Relaxed crystal structures

CoVO4 (Imma), no spin, relaxed in r2SCAN+U:
{"group": "Imma", "cell": {"a": 6.057, "b": 5.8, "c": 6.393}, "sites": [["Co", "4a", 0, 0, 0], ["V", "4e", 0, 0.25, 0.4571], ["O", "8h", 0, 0.0154, 0.2977], ["O", "8i", 0.2009, 0.25, -0.0113]]}

LiFeVO4F (P-1), relaxed in r2SCAN+U:
{"group": "P-1", "cell": {"a": 5.387, "b": 5.449, "c": 7.481, "alpha": 107.45, "beta": 109.69, "gamma": 96.73}, "sites": [["Li", "2i", 0.2515, 0.6241, 0.191], ["Fe", "1a", 0, 0, 0], ["Fe", "1b", 0, 0, 0.5], ["V", "2i", 0.3151, 0.625, 0.7585], ["O", "2i", 0.1119, 0.6639, 0.8987], ["O", "2i", 0.2106, 0.7499, 0.571], ["O", "2i", 0.3273, 0.3011, 0.6658], ["O", "2i", 0.3563, 0.2242, 0.0833], ["F", "2i", 0.1133, 0.9392, 0.2634]]}

LiCrVO4F (P-1), relaxed in r2SCAN+U:
{"group": "P-1", "cell": {"a": 5.366, "b": 5.414, "c": 7.323, "alpha": 107.62, "beta": 109.34, "gamma": 96.88}, "sites": [["Li", "2i", 0.2525, 0.6231, 0.1989], ["Cr", "1a", 0, 0, 0], ["Cr", "1b", 0, 0, 0.5], ["V", "2i", 0.3147, 0.6235, 0.7542], ["O", "2i", 0.1132, 0.6684, 0.8999], ["O", "2i", 0.208, 0.7437, 0.5597], ["O", "2i", 0.3268, 0.2955, 0.6639], ["O", "2i", 0.355, 0.2266, 0.0888], ["F", "2i", 0.1071, 0.9431, 0.2627]]}

LiCrVO4F (P-1), relaxed in PBE+U:
{"group": "P-1", "cell": {"a": 5.433, "b": 5.479, "c": 7.449, "alpha": 107.55, "beta": 109.23, "gamma": 96.81}, "sites": [["Li", "2i", 0.254, 0.621, 0.1915], ["Cr", "1a", 0, 0, 0], ["Cr", "1b", 0, 0, 0.5], ["V", "2i", 0.317, 0.6256, 0.7554], ["O", "2i", 0.1194, 0.6721, 0.9027], ["O", "2i", 0.2094, 0.7488, 0.5661], ["O", "2i", 0.3229, 0.2977, 0.6629], ["O", "2i", 0.3521, 0.2322, 0.0923], ["F", "2i", 0.1066, 0.9391, 0.2617]]}

LiV(PO4)F2 (P-1), relaxed in r2SCAN+U:
{"group": "P-1", "cell": {"a": 6.254, "b": 6.292, "c": 6.829, "alpha": 100.93, "beta": 100.09, "gamma": 89.8}, "sites": [["Li", "2i", 0.1104, 0.1173, 0.316], ["V", "2i", 0.776, 0.7838, 0.1329], ["P", "2i", 0.2449, 0.7507, -0.0014], ["O", "2i", 0.0953, 0.8059, 0.1567], ["O", "2i", 0.4785, 0.7928, 0.1164], ["O", "2i", 0.8022, 0.1014, 0.1585], ["O", "2i", 0.7944, 0.4809, 0.1176], ["F", "2i", 0.8197, 0.8284, 0.4109], ["F", "2i", 0.7589, 0.7517, 0.8564]]}

LiVPO3F4 (P1), relaxed in r2SCAN+U:
{"group": "P1", "cell": {"a": 4.942, "b": 5.024, "c": 6.248, "alpha": 90.17, "beta": 91.91, "gamma": 117.88}, "sites": [["Li", "1a", 0, 0, 0], ["V", "1a", 0.3311, 0.6418, 0.0069], ["P", "1a", 0.6652, 0.302, 0.2516], ["O", "1a", 0.3931, 0.9998, 0.1887], ["O", "1a", 0.6079, 0.5687, 0.1896], ["O", "1a", 0.9696, 0.339, 0.1772], ["F", "1a", 0.0525, 0.6969, 0.8573], ["F", "1a", 0.2764, 0.3191, 0.8465], ["F", "1a", 0.6353, 0.8971, 0.8448], ["F", "1a", 0.6864, 0.3143, 0.4968]]}

LiMnVO4F (P-1), relaxed in r2SCAN+U:
{"group": "P-1", "cell": {"a": 5.34, "b": 5.406, "c": 7.712, "alpha": 107.54, "beta": 110.89, "gamma": 97.54}, "sites": [["Li", "2i", 0.2616, 0.6392, 0.1906], ["Mn", "1a", 0, 0, 0], ["Mn", "1b", 0, 0, 0.5], ["V", "2i", 0.3091, 0.6355, 0.7669], ["O", "2i", 0.0982, 0.6644, 0.8956], ["O", "2i", 0.2099, 0.7658, 0.5878], ["O", "2i", 0.3167, 0.307, 0.6703], ["O", "2i", 0.3532, 0.2143, 0.0669], ["F", "2i", 0.1434, 0.9404, 0.271]]}
